Relaxed structures: MgSc2N

In MgSc2N, every Sc atom was replaced by Al, In, La or Bi. Each began in the structure of MgSc2N, and the atoms and the lattice relaxed within its symmetry.

MgAl2N (P63/mmc), relaxed in PBEsol (VASP):
{"group": "P6_3/mmc", "cell": {"a": 2.957, "c": 14.108}, "sites": [["Al", "4f", "1/3", "2/3", 0.5841], ["Mg", "2c", "1/3", "2/3", 0.25], ["N", "2a", 0, 0, 0]]}

MgIn2N (P63/mmc), relaxed in PBEsol (VASP):
{"group": "P6_3/mmc", "cell": {"a": 3.341, "c": 14.975}, "sites": [["In", "4f", "1/3", "2/3", 0.5911], ["Mg", "2c", "1/3", "2/3", 0.25], ["N", "2a", 0, 0, 0]]}

MgLa2N (P63/mmc), relaxed in PBEsol (VASP):
{"group": "P6_3/mmc", "cell": {"a": 3.592, "c": 18.136}, "sites": [["La", "4f", "1/3", "2/3", 0.5781], ["Mg", "2c", "1/3", "2/3", 0.25], ["N", "2a", 0, 0, 0]]}

MgBi2N (P63/mmc), unstable to distortion according to a learned potential, relaxed in PBEsol (VASP):
{"group": "P6_3/mmc", "cell": {"a": 3.449, "c": 16.789}, "sites": [["Bi", "4f", "1/3", "2/3", 0.5931], ["Mg", "2c", "1/3", "2/3", 0.25], ["N", "2a", 0, 0, 0]]}

MgLa2N (P63/mmc), held on the lattice of MgSc2N, relaxed in r2SCAN (VASP):
{"group": "P6_3/mmc", "cell": {"a": 3.238, "c": 15.765}, "sites": [["La", "4f", "1/3", "2/3", 0.5923], ["Mg", "2c", "1/3", "2/3", 0.25], ["N", "2a", 0, 0, 0]]}

MgLa2N (P63/mmc), held on the lattice of MgSc2N, relaxed in PBEsol (VASP):
{"group": "P6_3/mmc", "cell": {"a": 3.206, "c": 15.699}, "sites": [["La", "4f", "1/3", "2/3", 0.5925], ["Mg", "2c", "1/3", "2/3", 0.25], ["N", "2a", 0, 0, 0]]}
